Relaxed surfaces of SbAsSe3 (Pnma)

Miller indices refer to the conventional cell with roughly a = 12.0 Å, b = 3.9 Å, c = 11.3 Å. A slab's termination, or an adsorbate's site, needn't be the most stable one. Unless it was free, the lattice is the bulk crystal's, which may come from another functional.

A (100) slab (4 As, 4 Sb and 12 Se atoms), relaxed in r2SCAN+rVV10:
20
Lattice="3.8415 0 0 0 11.1756 0 0 0 25.6659" pbc="T T F"
Se 2.881 3.427 7.145
Se 0.96 0.466 7.987
Sb 0.96 5.206 8.099
As 2.881 1.74 8.96
Se 2.881 7.162 9.255
Se 0.96 4.071 10.399
As 0.96 9.279 10.447
Se 2.881 10.703 11.267
Sb 2.881 5.964 11.556
Se 0.96 7.859 12.418
Se 2.881 2.271 13.248
Sb 0.96 0.377 14.11
Se 0.96 5.115 14.399
As 2.881 3.691 15.219
Se 2.881 9.659 15.266
Se 0.96 1.574 16.411
As 0.96 7.328 16.706
Sb 2.881 10.794 17.567
Se 2.881 6.054 17.679
Se 0.96 9.015 18.52

A (301) slab (12 As, 12 Sb and 36 Se atoms), relaxed in r2SCAN+rVV10 with the first 30 atoms held:
60
Lattice="3.8415 0 0 0 35.7063 0 0 0 28.4134" pbc="T T F"
Se 0.96 20.117 11.428
Sb 2.881 17.959 11.879
Sb 2.881 0.738 12.111
Se 0.96 15.897 12.064
As 0.96 4.246 12.283
As 2.881 8.288 12.285
Sb 0.96 11.796 12.458
Se 2.881 32.343 12.505
Sb 0.96 30.282 12.69
Se 2.881 28.124 13.141
Se 0.96 2.193 13.584
Se 2.881 5.239 13.571
As 0.96 25.663 13.589
Se 2.881 24.074 13.931
Se 0.96 9.876 14.217
Se 2.881 13.152 14.196
Se 0.96 34.66 14.483
Se 0.96 17.789 14.842
Se 2.881 20.835 14.83
As 2.881 33.071 14.824
Se 0.96 30.61 15.273
Sb 2.881 28.452 15.724
Se 0.96 26.391 15.908
Sb 2.881 11.232 15.956
As 0.96 14.74 16.128
As 2.881 18.781 16.13
Se 2.881 7.131 16.35
Sb 0.96 22.289 16.303
Sb 0.96 5.069 16.534
Se 2.881 2.911 16.985
Se 2.881 34.906 7.371
Se 0.96 31.746 8.082
Sb 0.96 0.843 8.628
Se 2.881 21.904 8.65
Sb 0.96 19.853 8.883
As 2.881 33.057 8.977
Se 2.881 17.692 9.299
As 0.96 15.191 9.752
Se 2.881 13.594 9.893
Se 2.881 2.461 10.197
Se 0.96 24.358 10.548
Se 0.96 34.91 10.596
As 2.881 22.784 10.923
Se 0.96 7.295 10.991
Se 2.881 10.343 11.002
Se 0.96 12.685 17.411
Se 2.881 15.732 17.422
As 0.96 0.243 17.49
Se 2.881 23.824 17.818
Se 2.881 34.376 17.865
Se 0.96 20.567 18.216
Se 0.96 9.434 18.52
As 2.881 7.837 18.661
Se 0.96 5.335 19.115
As 0.96 25.677 19.437
Sb 2.881 3.174 19.53
Se 0.96 1.124 19.764
Sb 2.881 22.185 19.785
Se 2.881 26.989 20.332
Se 0.96 23.828 21.042

A (101) slab (8 As, 8 Sb and 24 Se atoms), relaxed in r2SCAN+rVV10:
40
Lattice="3.8415 0 0 0 16.6071 0 0 0 32.1418" pbc="T T F"
Se 0.96 8.261 8.034
Se 2.881 14.837 8.81
Se 2.881 11.332 8.998
As 0.96 16.348 9.352
As 2.881 8.923 9.48
Se 2.881 2.265 10.149
Sb 0.96 4.343 10.784
Sb 0.96 12.146 10.872
Se 2.881 6.254 11.633
Se 0.96 15.972 11.731
Se 0.96 9.732 11.809
Sb 2.881 1.286 12.562
Se 2.881 12.704 13.105
Se 0.96 3.4 13.181
Sb 2.881 10.217 13.888
As 2.881 5.841 14.019
Se 0.96 7.361 14.558
Se 0.96 16.387 15.089
As 0.96 13.245 15.463
Se 0.96 10.838 15.869
Se 2.881 2.637 16.273
As 2.881 0.23 16.678
Se 2.881 13.695 17.053
Se 2.881 6.114 17.584
As 0.96 7.634 18.123
Sb 0.96 3.258 18.254
Se 0.96 0.771 19.037
Se 2.881 10.075 18.961
Sb 0.96 12.189 19.58
Se 2.881 3.743 20.333
Se 2.881 14.109 20.411
Se 0.96 7.221 20.508
Sb 2.881 1.329 21.27
Sb 2.881 9.132 21.358
Se 0.96 11.21 21.993
As 0.96 4.552 22.662
As 2.881 13.734 22.79
Se 0.96 2.143 23.144
Se 0.96 15.245 23.332
Se 2.881 5.214 24.108

A (201) slab (8 As, 8 Sb and 24 Se atoms), relaxed in r2SCAN+rVV10 with the first 20 atoms held:
40
Lattice="3.8415 0 0 0 25.5044 0 0 0 27.5243" pbc="T T F"
Se 2.881 16.311 11.43
Sb 0.96 7.968 12.523
Se 2.881 5.767 12.643
As 0.96 3.267 12.716
Se 2.881 10.035 12.651
Se 2.881 1.644 12.814
Se 0.96 20.798 12.768
Sb 2.881 14.148 12.88
Se 2.881 23.811 13.214
As 0.96 17.59 13.579
As 2.881 21.585 14.19
Se 0.96 15.364 14.555
Sb 0.96 25.027 14.89
Se 0.96 12.027 14.955
Se 2.881 18.377 15.002
Se 0.96 3.637 15.118
Se 0.96 7.904 15.126
As 2.881 10.404 15.054
Sb 2.881 5.703 15.246
Se 0.96 22.864 16.339
Se 2.881 0.342 7.307
Se 2.881 17.372 7.294
Se 2.881 21.587 7.323
Sb 0.96 23.777 7.272
As 0.96 18.981 7.364
Se 0.96 10.629 7.75
Se 2.881 13.829 7.905
As 2.881 11.641 8.975
Sb 0.96 15.149 9.506
Se 0.96 2.487 9.552
As 2.881 0.87 9.677
Se 0.96 19.36 9.742
Se 0.96 23.675 9.84
Sb 2.881 21.454 9.911
Se 0.96 13.064 11.039
Se 2.881 0.637 16.742
Sb 2.881 24.07 18.247
As 0.96 2.039 18.85
Se 0.96 25.332 19.884
Se 2.881 3.012 20.098
